Relaxed structures from a DFT study of these cases:
- an O dangling bond (backed by one Hf) with Cl in place of the O near the interface of amorphous HfO2 on monolayer WSe2
- an O dangling bond (backed by one Hf) near the interface of amorphous HfO2 on monolayer WSe2

They can include metastable forms and reference structures, such as a clean host or a free molecule. Learned potentials proposed many of the starting structures, and made any amorphous part.

A periodic cell (ClH7Hf50O103Se32W16), relaxed in r2SCAN+rVV10:
209
Lattice="13.1978 0 0 0 11.4296 0 0 0 20.1295" pbc="T T T"
Se 8.641 0.7 1.522
Se 6.959 3.548 1.519
Se 10.306 3.549 1.523
Se 5.273 6.414 1.548
Se 8.633 6.434 1.512
Se 6.994 9.298 1.546
Se 10.301 9.28 1.54
Se 2.007 0.689 1.602
Se 5.301 0.717 1.588
Se 11.943 0.702 1.554
Se 3.64 3.522 1.595
Se 0.384 3.553 1.558
Se 2.015 6.419 1.582
Se 11.95 6.406 1.552
Se 0.38 9.27 1.569
Se 3.637 9.315 1.597
W 5.326 2.627 3.237
W 8.64 2.611 3.177
W 11.922 2.611 3.215
W 3.646 5.445 3.23
W 0.365 5.456 3.233
W 6.978 5.466 3.164
W 10.283 5.458 3.183
W 5.318 8.347 3.192
W 8.641 8.334 3.192
W 11.925 8.309 3.22
W 6.997 11.198 3.209
W 10.28 11.184 3.206
W 2.001 2.589 3.263
W 2.022 8.322 3.25
W 0.365 11.169 3.256
W 3.662 11.188 3.275
Se 7.017 3.584 4.84
Se 5.328 6.424 4.818
Se 8.624 6.413 4.829
Se 2.002 0.69 4.946
Se 5.364 0.728 4.914
Se 8.641 0.724 4.871
Se 11.899 0.72 4.881
Se 0.344 3.564 4.907
Se 3.654 3.552 4.908
Se 10.263 3.57 4.864
Se 2.003 6.408 4.899
Se 11.902 6.406 4.891
Se 0.362 9.252 4.909
Se 3.689 9.263 4.915
Se 6.985 9.279 4.86
Se 10.274 9.277 4.881
H 5.871 6.539 7.012
O 5.446 3.415 7.272
H 2.79 5.593 7.268
H 8.399 6.983 7.354
O 1.106 2.343 7.693
O 3.528 6.03 7.715
Cl 12.967 11.064 7.682
O 11.005 2.459 7.819
O 6.17 6.216 7.878
O 8.317 7.688 8.012
Hf 5.977 1.685 8.069
O 4.007 0.953 8.239
O 2.718 9.394 8.215
O 7.985 1.302 8.427
O 13.079 5.024 8.461
Hf 12.726 3.142 8.582
O 1.042 7.593 8.619
Hf 5.033 4.656 8.762
O 11.896 8.54 8.914
O 10.6 6.331 8.977
O 6.003 11.166 8.975
Hf 2.41 1.91 9.059
Hf 3.044 7.516 9.08
O 3.205 3.839 9.239
O 5.017 8.634 9.185
Hf 9.92 1.965 9.327
Hf 9.935 8.206 9.312
Hf 0.63 9.504 9.263
Hf 4.028 10.505 9.273
Hf 12.637 6.638 9.519
Hf 6.704 7.452 9.474
O 8.776 3.679 9.597
O 5.817 2.821 9.701
O 9.852 11.138 9.712
O 2.08 11.427 9.83
O 8.057 9.149 9.858
Hf 7.795 11.19 9.883
O 4.453 6.354 10.093
O 0.803 2.832 10.232
O 6.581 5.324 10.232
O 11.682 1.293 10.329
O 11.31 3.63 10.324
Hf 9.892 5.136 10.57
O 1.926 6.202 10.641
O 2.286 9.043 10.641
O 8.81 7.001 10.753
Hf 7.286 3.308 11.028
O 13.029 10.531 10.986
O 8.381 1.406 11.089
O 3.172 2.127 11.145
Hf 2.31 4.243 11.085
O 13.19 7.974 11.108
O 10.491 8.945 11.21
O 11.56 6.077 11.34
O 4.294 10.76 11.347
Hf 11.116 11.06 11.372
O 6.391 7.841 11.572
O 7.065 10.474 11.704
Hf 12.57 2.598 11.804
Hf 5.293 6.048 11.915
Hf 1.683 10.998 11.856
O 8.837 4.322 12.111
Hf 1.784 7.692 12.123
Hf 8.44 8.707 12.07
O 6.286 1.881 12.297
O 3.785 4.724 12.324
Hf 4.389 1.26 12.414
O 0.801 4.199 12.383
O 3.843 7.809 12.495
O 6.311 4.389 12.588
Hf 11.713 7.644 12.623
Hf 5.28 9.367 12.62
O 0.754 1.237 12.668
O 11.263 1.182 12.803
O 9.379 10.648 12.875
Hf 7.638 0.504 13.124
O 1.366 9.462 13.17
O 11.724 3.686 13.333
O 2.949 0.157 13.366
O 0.444 7.006 13.515
O 9.762 8.05 13.506
O 5.6 11.286 13.632
O 7.151 8.916 13.707
O 11.926 9.497 13.663
O 8.557 2.235 13.801
Hf 7.879 4.219 13.946
O 3.69 2.489 13.957
Hf 13.172 5.019 14.124
O 8.002 6.228 14.091
O 11.425 6.191 14.117
O 5.271 6.315 14.065
Hf 10.523 2.364 14.283
Hf 4.346 4.344 14.411
Hf 1.878 1.542 14.463
O 2.748 5.569 14.586
O 4.81 8.997 14.65
O 0.662 3.114 14.833
Hf 10.251 10.018 14.771
O 6.286 3.892 15.113
Hf 6.655 7.533 15.107
Hf 0.353 9.423 15.061
O 7.7 11.334 15.117
O 9.619 4.252 15.156
Hf 9.76 6.497 15.165
Hf 3.519 7.274 15.259
O 10.177 0.633 15.352
O 1.231 11.245 15.445
Hf 5.639 10.728 15.575
O 2.051 8.563 15.761
O 10.15 8.36 15.946
O 11.927 10.328 16.013
O 11.506 2.578 16.115
O 13.135 5.184 16.144
O 5.207 7.087 16.42
O 2.29 2.085 16.468
O 4.25 3.959 16.511
O 7.963 6.813 16.452
O 6.077 1.138 16.644
O 6.697 9.336 16.601
O 12.882 8.019 16.825
O 4.017 11.072 16.815
Hf 8.324 0.77 16.938
O 8.148 2.85 16.888
Hf 0.245 3.213 16.9
Hf 6.218 3.394 17.097
O 10.238 5.838 17.091
O 2.961 6.58 17.084
Hf 11.403 0.566 17.177
O 9.616 10.601 17.249
Hf 10.107 3.723 17.274
Hf 1.958 0.156 17.412
O 0.096 1.189 17.611
Hf 1.687 8.003 17.825
Hf 10.808 8.902 17.81
Hf 12.377 6.122 17.904
O 9.982 1.691 18.022
Hf 3.226 3.124 18.073
O 6.449 5.138 18.078
O 11.916 4.093 18.176
Hf 4.742 6.49 18.248
Hf 8.164 6.431 18.345
O 1.39 9.952 18.298
Hf 5.094 0.507 18.426
O 1.433 3.785 18.354
O 7.31 0.064 18.546
O 8.877 8.357 18.613
Hf 7.107 9.441 18.558
O 5.233 2.582 18.673
O 11.789 10.52 18.707
O 3.12 1.14 18.785
O 9.015 4.577 18.928
O 0.812 6.615 18.877
O 11.284 7.404 18.948
O 6.466 7.507 18.915
O 3.604 8.101 18.925
H 12.74 10.386 18.892
O 3.631 4.973 19.137
H 4.112 8.934 19.142
H 2.707 5.287 19.221
O 5.27 10.089 19.153
H 8.496 3.985 19.49

A periodic cell (ClH7Hf50O103Se32W16, charge +1, net moment 1 μB), relaxed in r2SCAN+rVV10:
209
Lattice="13.1978 0 0 0 11.4296 0 0 0 20.1295" pbc="T T T"
Se 8.653 0.711 1.517
Se 6.978 3.556 1.521
Se 10.324 3.561 1.527
Se 8.647 6.444 1.515
Se 11.968 6.41 1.549
Se 7.013 9.304 1.548
Se 10.317 9.289 1.543
Se 2.031 0.701 1.596
Se 5.321 0.724 1.6
Se 11.96 0.706 1.554
Se 3.663 3.529 1.595
Se 0.402 3.564 1.556
Se 2.039 6.431 1.574
Se 5.293 6.42 1.558
Se 0.397 9.281 1.57
Se 3.659 9.319 1.593
W 5.348 2.645 3.245
W 8.658 2.616 3.181
W 11.945 2.612 3.215
W 3.657 5.444 3.234
W 0.398 5.474 3.231
W 7 5.468 3.172
W 10.293 5.476 3.187
W 8.66 8.341 3.199
W 11.944 8.306 3.219
W 5.338 8.363 3.196
W 7.021 11.201 3.214
W 10.284 11.2 3.207
W 2.014 2.599 3.263
W 2.035 8.329 3.25
W 0.399 11.185 3.257
W 3.673 11.186 3.277
Se 5.342 6.431 4.817
Se 8.64 6.423 4.841
Se 5.379 0.731 4.91
Se 8.657 0.734 4.881
Se 11.918 0.725 4.881
Se 0.363 3.576 4.907
Se 3.672 3.558 4.917
Se 7.037 3.592 4.855
Se 10.284 3.58 4.865
Se 2.025 6.422 4.907
Se 11.924 6.411 4.894
Se 0.379 9.262 4.908
Se 3.704 9.268 4.921
Se 7.005 9.286 4.871
Se 10.296 9.288 4.881
Se 2.022 0.704 4.954
H 5.833 6.571 7.024
O 5.45 3.414 7.267
H 2.732 5.523 7.391
H 8.402 6.94 7.388
O 1.095 2.344 7.685
O 3.504 6.012 7.707
Cl 12.966 11.051 7.658
O 10.999 2.457 7.812
O 6.149 6.226 7.872
O 8.316 7.671 8.013
Hf 5.968 1.69 8.091
O 3.997 0.952 8.231
O 2.72 9.391 8.198
O 7.977 1.301 8.422
O 13.074 5.026 8.44
Hf 12.716 3.145 8.585
O 1.038 7.593 8.611
Hf 5.025 4.66 8.763
O 11.893 8.538 8.911
O 10.599 6.328 8.976
O 5.995 11.166 8.977
Hf 2.399 1.907 9.056
Hf 3.039 7.517 9.079
O 3.197 3.837 9.232
O 5.011 8.63 9.181
Hf 9.915 1.964 9.327
Hf 9.933 8.204 9.318
Hf 0.623 9.501 9.265
Hf 4.021 10.502 9.27
Hf 12.636 6.634 9.516
Hf 6.701 7.452 9.478
O 8.775 3.68 9.595
O 5.804 2.828 9.708
O 9.849 11.138 9.71
O 2.069 11.421 9.819
O 8.052 9.146 9.852
Hf 7.792 11.187 9.882
O 4.441 6.347 10.093
O 0.798 2.834 10.229
O 6.579 5.329 10.222
O 11.675 1.296 10.33
O 11.312 3.633 10.318
Hf 9.892 5.136 10.572
O 1.912 6.198 10.636
O 2.288 9.035 10.627
O 8.81 7 10.759
Hf 7.287 3.31 11.029
O 13.028 10.534 10.983
O 8.378 1.406 11.084
O 3.164 2.118 11.138
Hf 2.306 4.241 11.085
O 13.188 7.979 11.102
O 10.489 8.945 11.211
O 11.562 6.077 11.338
O 4.28 10.76 11.345
Hf 11.114 11.06 11.373
O 6.385 7.841 11.57
O 7.062 10.473 11.7
Hf 12.567 2.599 11.808
Hf 5.287 6.047 11.913
Hf 1.684 11.006 11.852
O 8.838 4.316 12.111
Hf 1.78 7.691 12.117
Hf 8.437 8.707 12.071
O 6.285 1.884 12.296
O 3.781 4.719 12.324
Hf 4.386 1.263 12.413
O 0.8 4.197 12.387
O 3.837 7.806 12.493
O 6.314 4.393 12.584
Hf 11.711 7.644 12.621
Hf 5.272 9.367 12.614
O 0.752 1.24 12.668
O 11.262 1.181 12.806
O 9.375 10.648 12.875
Hf 7.636 0.505 13.122
O 1.366 9.467 13.164
O 11.724 3.685 13.338
O 2.947 0.16 13.367
O 0.442 7.01 13.514
O 9.76 8.053 13.509
O 5.596 11.286 13.625
O 7.145 8.917 13.704
O 11.924 9.501 13.657
O 8.558 2.233 13.804
Hf 7.878 4.218 13.945
O 3.686 2.491 13.957
Hf 13.172 5.021 14.129
O 8.003 6.228 14.086
O 11.424 6.192 14.118
O 5.264 6.313 14.062
Hf 10.522 2.361 14.287
Hf 4.34 4.346 14.412
Hf 1.876 1.545 14.463
O 2.74 5.57 14.589
O 4.801 8.998 14.644
O 0.662 3.116 14.842
Hf 10.251 10.014 14.767
Hf 0.354 9.43 15.049
O 6.282 3.89 15.111
Hf 6.648 7.529 15.095
O 7.695 11.332 15.115
O 9.617 4.253 15.163
Hf 9.758 6.497 15.164
Hf 3.509 7.276 15.258
O 10.17 0.63 15.361
O 1.23 11.245 15.445
Hf 5.635 10.728 15.564
O 2.037 8.56 15.768
O 10.148 8.358 15.949
O 11.927 10.323 16.014
O 11.505 2.575 16.122
O 13.127 5.184 16.153
O 7.955 6.817 16.443
O 5.201 7.089 16.415
O 2.291 2.08 16.472
O 4.247 3.963 16.515
O 6.075 1.138 16.64
O 6.689 9.333 16.593
O 4.018 11.065 16.818
Hf 8.326 0.766 16.933
O 8.148 2.847 16.896
Hf 0.241 3.213 16.906
O 12.867 8.014 16.851
Hf 6.214 3.386 17.091
O 10.222 5.842 17.106
O 2.955 6.582 17.088
Hf 11.401 0.561 17.18
Hf 10.105 3.719 17.277
O 9.616 10.596 17.264
Hf 1.955 0.151 17.413
O 0.095 1.185 17.616
Hf 1.68 8 17.831
Hf 10.815 8.896 17.809
Hf 12.371 6.122 17.916
O 9.982 1.689 18.029
Hf 3.224 3.117 18.069
O 6.451 5.131 18.076
O 11.91 4.094 18.187
Hf 4.743 6.482 18.238
Hf 8.168 6.424 18.327
O 1.392 9.949 18.313
Hf 5.094 0.499 18.416
O 1.432 3.776 18.366
O 7.308 0.058 18.542
Hf 7.109 9.433 18.537
O 8.876 8.349 18.622
O 5.232 2.574 18.676
O 11.796 10.514 18.714
O 3.12 1.132 18.791
O 9.01 4.57 18.942
O 0.809 6.613 18.896
O 6.464 7.502 18.916
O 3.604 8.09 18.942
H 12.752 10.377 18.873
O 11.279 7.403 18.971
O 3.629 4.971 19.144
H 4.117 8.923 19.143
H 2.702 5.282 19.2
O 5.279 10.088 19.174
H 8.453 3.97 19.454

A periodic cell (ClH7Hf50O103Se32W16, charge +2), relaxed in r2SCAN+rVV10:
209
Lattice="13.1978 0 0 0 11.4296 0 0 0 20.1295" pbc="T T T"
Se 8.652 0.703 1.508
Se 11.962 0.687 1.544
Se 6.983 3.547 1.518
Se 10.328 3.552 1.525
Se 8.644 6.433 1.511
Se 7.019 9.291 1.536
Se 10.321 9.276 1.541
Se 2.036 0.693 1.583
Se 5.329 0.716 1.595
Se 3.672 3.517 1.59
Se 0.402 3.555 1.56
Se 2.054 6.419 1.569
Se 5.3 6.405 1.562
Se 11.973 6.387 1.564
Se 0.395 9.271 1.558
Se 3.666 9.301 1.578
W 5.356 2.641 3.242
W 8.665 2.607 3.177
W 11.947 2.584 3.21
W 3.658 5.419 3.235
W 7.005 5.45 3.174
W 0.435 5.478 3.233
W 10.279 5.472 3.186
W 2.021 8.319 3.236
W 8.665 8.328 3.193
W 11.951 8.285 3.213
W 5.349 8.36 3.183
W 0.413 11.175 3.247
W 7.023 11.183 3.205
W 10.278 11.195 3.198
W 2.01 2.59 3.255
W 3.679 11.167 3.257
Se 5.345 6.422 4.808
Se 8.638 6.416 4.843
Se 2.032 0.691 4.94
Se 5.379 0.715 4.895
Se 8.657 0.721 4.873
Se 11.925 0.705 4.873
Se 3.681 3.54 4.915
Se 0.368 3.563 4.897
Se 7.04 3.577 4.859
Se 10.29 3.57 4.857
Se 2.041 6.422 4.913
Se 11.93 6.396 4.889
Se 0.383 9.254 4.902
Se 3.706 9.256 4.892
Se 7.01 9.275 4.867
Se 10.301 9.277 4.87
H 5.681 6.721 7.06
O 5.439 3.378 7.265
H 8.507 6.885 7.401
H 2.596 5.309 7.497
O 3.402 5.827 7.647
O 1.052 2.316 7.689
Cl 12.856 10.986 7.671
O 11.033 2.556 7.812
O 5.958 6.35 7.908
O 3.282 9.206 7.878
O 8.385 7.619 8.015
Hf 5.927 1.661 8.122
O 4.007 0.901 8.242
O 0.005 5.092 8.275
O 7.952 1.235 8.364
O 1.068 7.706 8.535
Hf 12.738 3.245 8.609
Hf 4.965 4.645 8.742
Hf 3.058 7.515 8.902
O 11.895 8.485 8.927
Hf 2.358 1.813 9.036
O 10.648 6.257 8.972
O 5.999 11.101 8.991
Hf 9.846 1.864 9.175
O 3.238 3.653 9.285
Hf 4.061 10.39 9.262
Hf 9.982 8.131 9.369
Hf 0.486 9.527 9.414
Hf 12.747 6.59 9.512
Hf 6.814 7.435 9.511
O 5.094 8.492 9.501
O 8.906 3.634 9.634
O 5.858 2.839 9.715
O 9.857 11.14 9.678
O 2.022 11.25 9.656
O 8.103 9.107 9.873
Hf 7.796 11.126 9.887
O 6.445 5.429 10.143
O 0.863 2.845 10.244
O 3.968 6.011 10.2
O 11.481 1.505 10.392
O 11.684 3.969 10.374
O 2.403 8.933 10.369
Hf 10.019 5.131 10.613
O 1.452 6.179 10.663
O 8.85 6.956 10.786
O 8.369 1.367 11.05
Hf 7.357 3.267 11.034
Hf 2.304 4.399 11.008
O 13.019 10.785 10.999
O 3.05 1.698 11.134
O 13.187 8.227 11.059
O 10.47 9.007 11.235
O 11.574 6.292 11.337
O 4.261 10.696 11.375
Hf 11.074 11.162 11.428
O 6.438 7.746 11.645
O 7.089 10.434 11.707
Hf 1.759 11.324 11.775
Hf 12.609 2.732 11.85
Hf 5.196 6.019 11.865
Hf 1.778 7.807 12.006
O 8.916 4.276 12.118
Hf 8.453 8.686 12.115
O 6.329 1.902 12.309
O 0.89 4.219 12.446
O 3.755 4.609 12.372
O 3.812 7.775 12.429
Hf 4.439 1.24 12.46
O 6.383 4.443 12.488
Hf 5.274 9.323 12.567
O 0.783 1.37 12.748
Hf 11.727 7.756 12.655
O 11.312 1.266 12.841
O 9.39 10.694 12.912
O 1.463 9.643 12.98
Hf 7.663 0.499 13.142
O 2.978 0.223 13.42
O 11.805 3.769 13.414
O 0.492 7.177 13.478
O 11.93 9.662 13.549
O 9.794 8.1 13.559
O 5.621 11.269 13.597
O 7.139 8.923 13.74
O 8.563 2.241 13.815
Hf 7.868 4.237 13.919
O 3.773 2.509 13.994
O 5.206 6.285 14.018
O 8.03 6.24 14.074
Hf 0.097 5.123 14.201
O 11.505 6.275 14.159
Hf 10.543 2.425 14.297
Hf 1.949 1.656 14.499
Hf 4.278 4.4 14.461
O 2.622 5.611 14.582
O 4.729 8.998 14.596
Hf 0.465 9.657 14.79
Hf 10.284 10.043 14.832
O 0.742 3.229 14.93
O 6.25 3.914 15.077
Hf 6.619 7.495 15.065
O 7.694 11.307 15.124
O 9.618 4.274 15.161
Hf 9.798 6.501 15.177
Hf 3.405 7.327 15.239
O 10.175 0.672 15.356
O 1.32 11.343 15.426
Hf 5.62 10.71 15.538
O 1.846 8.554 15.74
O 12.052 10.379 15.909
O 10.228 8.342 15.984
O 11.522 2.59 16.135
O 13.097 5.234 16.258
O 7.945 6.844 16.424
O 5.123 7.063 16.353
O 2.34 2.103 16.521
O 6.064 1.134 16.615
O 4.224 4.035 16.56
O 6.616 9.291 16.573
O 4.019 11.047 16.819
Hf 8.353 0.746 16.912
O 8.144 2.83 16.886
Hf 0.226 3.248 16.957
Hf 6.206 3.374 17.051
O 10.18 5.826 17.143
O 2.866 6.637 17.065
O 9.699 10.55 17.15
Hf 11.431 0.536 17.153
O 12.697 7.953 17.191
Hf 10.088 3.696 17.29
Hf 1.966 0.158 17.431
O 0.116 1.18 17.614
Hf 1.552 7.992 17.856
Hf 10.813 8.804 17.889
O 9.988 1.648 18.014
O 6.448 5.122 18.032
Hf 3.224 3.122 18.112
Hf 12.316 6.078 18.109
Hf 4.698 6.468 18.184
O 11.868 4.036 18.257
Hf 8.159 6.402 18.3
O 1.394 9.951 18.334
Hf 5.101 0.496 18.394
O 1.418 3.741 18.445
O 7.33 -0.001 18.491
Hf 7.036 9.385 18.513
O 8.815 8.354 18.624
O 5.242 2.57 18.663
O 11.805 10.469 18.685
O 3.136 1.119 18.815
H 12.768 10.336 18.818
O 6.408 7.463 18.898
O 3.561 8.056 18.94
O 8.969 4.535 18.954
O 0.806 6.582 19.023
O 11.099 7.277 19.143
O 3.595 4.999 19.16
H 2.665 5.308 19.216
H 4.053 8.889 19.151
O 5.258 10.106 19.21
H 8.365 3.936 19.411

A periodic cell (ClH7Hf50O103Se32W16), relaxed in r2SCAN+rVV10:
209
Lattice="13.1978 0 0 0 11.4296 0 0 0 20.1295" pbc="T T T"
Se 8.658 0.704 1.519
Se 6.975 3.551 1.52
Se 10.322 3.552 1.524
Se 5.289 6.41 1.545
Se 8.649 6.432 1.51
Se 7.011 9.298 1.537
Se 10.319 9.281 1.538
Se 2.019 0.692 1.596
Se 5.32 0.722 1.58
Se 11.959 0.706 1.552
Se 3.656 3.524 1.595
Se 0.399 3.559 1.561
Se 2.031 6.418 1.586
Se 11.974 6.401 1.567
Se 0.393 9.271 1.566
Se 3.651 9.314 1.585
W 5.342 2.626 3.235
W 8.655 2.613 3.177
W 11.939 2.613 3.216
W 3.662 5.448 3.231
W 0.387 5.457 3.244
W 6.993 5.468 3.166
W 10.299 5.459 3.187
W 2.038 8.324 3.244
W 5.333 8.347 3.181
W 8.656 8.335 3.188
W 11.942 8.311 3.222
W 7.011 11.199 3.203
W 10.296 11.186 3.204
W 2.015 2.589 3.261
W 0.381 11.17 3.252
W 3.679 11.19 3.261
Se 7.03 3.584 4.841
Se 5.342 6.43 4.816
Se 8.639 6.417 4.829
Se 2.021 0.688 4.94
Se 5.377 0.725 4.908
Se 8.655 0.723 4.865
Se 11.917 0.721 4.88
Se 0.363 3.561 4.912
Se 3.669 3.552 4.903
Se 10.278 3.571 4.865
Se 2.025 6.419 4.903
Se 11.919 6.408 4.897
Se 0.382 9.256 4.909
Se 3.708 9.268 4.893
Se 6.998 9.279 4.852
Se 10.288 9.279 4.879
H 5.765 6.623 7.028
O 5.423 3.368 7.281
H 2.669 5.358 7.346
H 8.488 6.964 7.326
O 1.059 2.305 7.712
O 3.441 5.844 7.669
Cl 12.829 11.012 7.73
O 11.033 2.559 7.83
O 6.015 6.299 7.909
O 3.231 9.222 7.916
O 8.384 7.641 8.009
Hf 5.932 1.642 8.083
O 4.013 0.893 8.266
O 0.011 5.089 8.314
O 7.957 1.227 8.374
Hf 12.745 3.237 8.606
O 1.063 7.703 8.553
Hf 4.975 4.628 8.746
Hf 3.053 7.51 8.911
O 11.894 8.486 8.936
Hf 2.365 1.807 9.048
O 10.65 6.259 8.979
O 6.004 11.084 8.985
Hf 9.847 1.859 9.175
O 3.245 3.645 9.307
Hf 4.062 10.386 9.269
Hf 9.979 8.133 9.354
Hf 0.492 9.527 9.411
Hf 12.744 6.595 9.522
Hf 6.818 7.419 9.496
O 5.094 8.471 9.466
O 8.9 3.625 9.639
O 5.876 2.815 9.705
O 9.853 11.129 9.683
O 2.021 11.248 9.675
O 8.099 9.103 9.881
Hf 7.792 11.123 9.887
O 6.446 5.417 10.164
O 3.972 6.015 10.211
O 0.863 2.842 10.253
O 11.486 1.484 10.391
O 11.664 3.943 10.38
O 2.401 8.933 10.398
Hf 10.015 5.123 10.609
O 1.458 6.184 10.674
O 8.843 6.951 10.775
Hf 7.349 3.255 11.033
Hf 2.303 4.403 11.008
O 13.019 10.77 11.015
O 8.369 1.36 11.058
O 3.049 1.683 11.149
O 13.183 8.22 11.07
O 10.467 8.997 11.231
O 11.574 6.274 11.345
O 4.273 10.681 11.385
Hf 11.072 11.152 11.426
O 6.428 7.746 11.639
O 7.085 10.43 11.712
Hf 12.608 2.72 11.846
Hf 1.752 11.305 11.787
Hf 5.198 6.015 11.87
Hf 1.776 7.808 12.021
O 8.904 4.286 12.116
Hf 8.448 8.678 12.106
O 6.322 1.885 12.307
O 0.886 4.213 12.441
O 3.752 4.606 12.373
Hf 4.437 1.221 12.466
O 6.367 4.423 12.498
O 3.81 7.774 12.451
Hf 5.28 9.315 12.588
O 0.781 1.358 12.75
Hf 11.722 7.75 12.654
O 11.309 1.259 12.838
O 9.389 10.689 12.909
O 1.447 9.632 13.002
Hf 7.661 0.491 13.145
O 2.976 0.205 13.429
O 11.797 3.765 13.401
O 0.485 7.162 13.482
O 9.786 8.088 13.546
O 11.924 9.646 13.562
O 5.622 11.26 13.614
O 7.145 8.912 13.739
O 8.556 2.239 13.801
Hf 7.865 4.234 13.92
O 3.771 2.497 13.992
O 5.214 6.282 14.027
O 8.02 6.237 14.079
Hf 0.086 5.115 14.188
O 11.496 6.267 14.152
Hf 10.536 2.424 14.291
Hf 1.947 1.645 14.504
Hf 4.288 4.387 14.459
O 2.636 5.597 14.582
O 4.745 8.99 14.615
Hf 0.451 9.635 14.821
Hf 10.271 10.05 14.834
O 0.735 3.217 14.912
O 6.256 3.909 15.082
O 9.615 4.268 15.142
Hf 6.627 7.499 15.089
O 7.704 11.303 15.124
Hf 9.791 6.499 15.174
Hf 3.424 7.309 15.242
O 10.174 0.679 15.345
O 1.311 11.333 15.429
Hf 5.625 10.708 15.564
O 1.873 8.546 15.726
O 12.038 10.389 15.908
O 10.221 8.346 15.971
O 11.519 2.593 16.121
O 13.104 5.233 16.23
O 7.955 6.836 16.435
O 5.137 7.053 16.365
O 2.338 2.107 16.512
O 4.23 4.018 16.548
O 6.072 1.127 16.624
O 6.631 9.297 16.591
O 4.015 11.061 16.816
Hf 8.348 0.751 16.919
O 8.144 2.832 16.868
Hf 0.229 3.25 16.945
Hf 6.214 3.394 17.067
O 10.196 5.812 17.109
O 2.88 6.63 17.062
O 12.713 7.97 17.136
O 9.697 10.561 17.132
Hf 11.43 0.548 17.15
Hf 10.088 3.703 17.284
Hf 1.971 0.167 17.434
O 0.115 1.19 17.602
Hf 1.568 7.996 17.843
Hf 10.822 8.819 17.872
O 9.985 1.653 18.005
O 6.45 5.137 18.033
Hf 3.226 3.134 18.116
Hf 12.322 6.088 18.078
O 11.876 4.041 18.23
Hf 4.704 6.489 18.209
Hf 8.168 6.421 18.328
O 1.388 9.957 18.305
Hf 5.103 0.509 18.413
O 1.421 3.763 18.416
O 7.337 0.015 18.504
O 8.824 8.372 18.599
Hf 7.043 9.404 18.555
O 5.246 2.586 18.658
O 11.8 10.486 18.672
O 3.138 1.134 18.806
O 8.981 4.548 18.93
O 6.423 7.476 18.896
O 3.561 8.085 18.906
H 12.755 10.361 18.85
O 0.809 6.584 18.974
O 3.604 5.005 19.141
O 11.093 7.279 19.077
H 2.681 5.319 19.25
H 4.04 8.915 19.155
O 5.245 10.108 19.17
H 8.445 3.969 19.489
